Relaxed structures from a DFT study of an adatom of H on free-standing monolayer WS2 (2H) under 2% biaxial tension

They can include metastable forms and reference structures, such as a clean host or a free molecule. Learned potentials proposed many of the starting structures, and made any amorphous part.

A slab (HS72W36, net moment 1 μB), relaxed in rev-vdW-DF2:
109
Lattice="19.4202 0 0 -9.7101 16.8184 0 0 0 19" pbc="T T F"
S -0.003 1.852 7.412
S 3.241 1.89 7.359
S 6.48 1.873 7.371
S 9.716 1.87 7.376
S 12.951 1.87 7.384
S 16.188 1.868 7.396
S -1.617 4.665 7.396
S 1.614 4.665 7.391
S 4.857 4.681 7.374
S 8.096 4.676 7.376
S 11.333 4.674 7.382
S 14.568 4.672 7.39
S -3.237 7.474 7.392
S -0.003 7.472 7.389
S 3.234 7.475 7.382
S 6.474 7.478 7.38
S 9.713 7.478 7.384
S 12.948 7.477 7.39
S -4.86 10.282 7.396
S -1.622 10.277 7.389
S 1.615 10.276 7.385
S 4.854 10.278 7.384
S 8.092 10.279 7.387
S 11.33 10.282 7.396
S -6.489 13.087 7.412
S -3.244 13.081 7.391
S -0.002 13.078 7.382
S 3.236 13.08 7.384
S 6.475 13.082 7.391
S 9.714 13.085 7.409
S -8.103 15.878 7.443
S -4.834 15.877 7.359
S -1.61 15.881 7.374
S 1.621 15.883 7.38
S 4.856 15.883 7.387
S 8.097 15.886 7.409
W 3.28 0.025 8.882
W 6.484 0.001 8.923
W 9.712 0.001 8.931
W 12.944 0 8.937
W 16.174 -0.001 8.949
W 1.625 2.795 8.946
W 4.861 2.812 8.923
W 8.097 2.806 8.927
W 11.33 2.804 8.934
W 14.565 2.803 8.944
W -3.237 5.606 8.946
W 0.001 5.605 8.945
W 3.239 5.606 8.935
W 6.475 5.608 8.931
W 9.711 5.607 8.934
W 12.947 5.606 8.941
W -4.856 8.41 8.946
W -1.619 8.409 8.944
W 1.617 8.408 8.939
W 4.854 8.408 8.935
W 8.09 8.407 8.937
W 11.328 8.409 8.944
W -3.237 11.213 8.945
W -0.001 11.212 8.939
W 3.234 11.211 8.937
W 6.47 11.21 8.941
W 9.705 11.204 8.949
W -4.859 14.025 8.946
W -1.617 14.017 8.935
W 1.617 14.015 8.935
W 4.851 14.014 8.941
W -1.619 2.8 8.956
W -6.476 11.213 8.956
W 8.083 14.01 8.956
W 11.314 14.006 8.991
W 9.695 16.811 8.991
S 0.003 1.884 10.517
S 3.252 1.858 10.477
S 6.478 1.872 10.475
S 9.71 1.87 10.484
S 12.942 1.868 10.492
S 16.175 1.869 10.504
S -1.618 4.675 10.502
S 1.626 4.669 10.493
S 4.86 4.672 10.485
S 8.092 4.671 10.484
S 11.327 4.671 10.49
S 14.563 4.672 10.497
S -3.236 7.475 10.498
S 0.002 7.476 10.497
S 3.237 7.473 10.49
S 6.472 7.472 10.488
S 9.707 7.471 10.492
S 12.946 7.473 10.497
S -4.852 10.276 10.502
S -1.617 10.279 10.497
S 1.617 10.277 10.492
S 4.85 10.274 10.491
S 8.083 10.268 10.496
S 11.325 10.271 10.504
S -6.459 13.076 10.517
S -3.235 13.088 10.493
S -0.001 13.083 10.49
S 3.231 13.079 10.491
S 6.46 13.073 10.501
S 9.688 13.056 10.516
S -4.856 15.902 10.478
S -1.616 15.888 10.485
S 1.615 15.884 10.488
S 4.842 15.881 10.496
S 8.059 15.877 10.515
S -8.208 15.817 10.649
H 10.319 15.302 11.641

A slab (HS72W36, charge -1), relaxed in rev-vdW-DF2:
109
Lattice="19.4202 0 0 -9.7101 16.8184 0 0 0 19" pbc="T T F"
S 3.237 1.902 7.334
S -4.824 15.868 7.332
S 0 1.837 7.426
S 6.482 1.874 7.361
S 9.719 1.869 7.377
S 12.955 1.868 7.392
S 16.193 1.864 7.405
S -1.614 4.658 7.407
S 1.613 4.668 7.388
S 4.856 4.684 7.369
S 8.096 4.679 7.377
S 11.334 4.676 7.389
S 14.571 4.671 7.399
S -3.237 7.475 7.4
S -0.003 7.472 7.395
S 3.233 7.478 7.384
S 6.473 7.48 7.384
S 9.713 7.483 7.392
S 12.949 7.481 7.399
S -4.865 10.289 7.407
S -1.621 10.276 7.395
S 1.617 10.276 7.389
S 4.855 10.28 7.391
S 8.091 10.283 7.396
S 11.329 10.289 7.406
S -6.501 13.098 7.426
S -3.242 13.077 7.386
S 0.002 13.076 7.384
S 3.238 13.079 7.391
S 6.478 13.083 7.403
S 9.72 13.099 7.434
S -8.126 15.865 7.419
S -1.606 15.879 7.368
S 1.623 15.881 7.384
S 4.859 15.881 7.396
S 8.111 15.883 7.433
W 3.263 0.012 8.817
W 9.71 -0.001 8.93
W 1.639 2.794 8.935
W 4.855 2.807 8.906
W 8.095 2.805 8.922
W 11.33 2.803 8.938
W 0.005 5.605 8.949
W 3.238 5.607 8.932
W 6.472 5.607 8.931
W 9.711 5.608 8.938
W 12.949 5.607 8.947
W 1.618 8.409 8.943
W 4.852 8.408 8.94
W 8.087 8.409 8.944
W -3.235 11.217 8.949
W 0 11.212 8.943
W 3.234 11.21 8.943
W -4.85 14.039 8.934
W -1.617 14.015 8.932
W 1.616 14.014 8.939
W -3.233 16.816 8.906
W 3.234 16.815 8.944
W 14.568 2.8 8.951
W 17.804 2.792 8.967
W -3.233 5.605 8.953
W -4.854 8.413 8.953
W -1.617 8.41 8.95
W 11.328 8.414 8.951
W 6.468 11.21 8.951
W 9.703 11.206 8.958
W 12.939 11.22 8.967
W 4.851 14.012 8.951
W 8.079 14.008 8.976
W 11.305 14.047 9.029
W 6.464 16.816 8.958
W 9.724 16.784 9.028
S 3.247 1.817 10.452
S 0.019 1.884 10.523
S 6.469 1.866 10.459
S 9.704 1.868 10.483
S 12.942 1.867 10.496
S 16.178 1.865 10.514
S -1.612 4.672 10.507
S 1.632 4.662 10.49
S 4.854 4.66 10.479
S 8.089 4.667 10.483
S 11.325 4.67 10.493
S 14.565 4.671 10.503
S -3.235 7.476 10.505
S 0.004 7.475 10.502
S 3.237 7.469 10.492
S 6.469 7.468 10.492
S 9.706 7.472 10.496
S 12.946 7.475 10.503
S -4.851 10.284 10.506
S -1.616 10.281 10.501
S 1.617 10.277 10.497
S 4.848 10.272 10.498
S 8.08 10.268 10.506
S 11.323 10.276 10.514
S -6.449 13.091 10.522
S -3.237 13.097 10.489
S -0.004 13.084 10.492
S 3.228 13.078 10.497
S 6.454 13.07 10.516
S 9.683 13.057 10.536
S -4.893 15.918 10.453
S -1.628 15.888 10.479
S 1.61 15.883 10.491
S 4.841 15.879 10.506
S 8.057 15.873 10.536
S -8.279 15.777 10.77
H 10.148 15.207 11.668
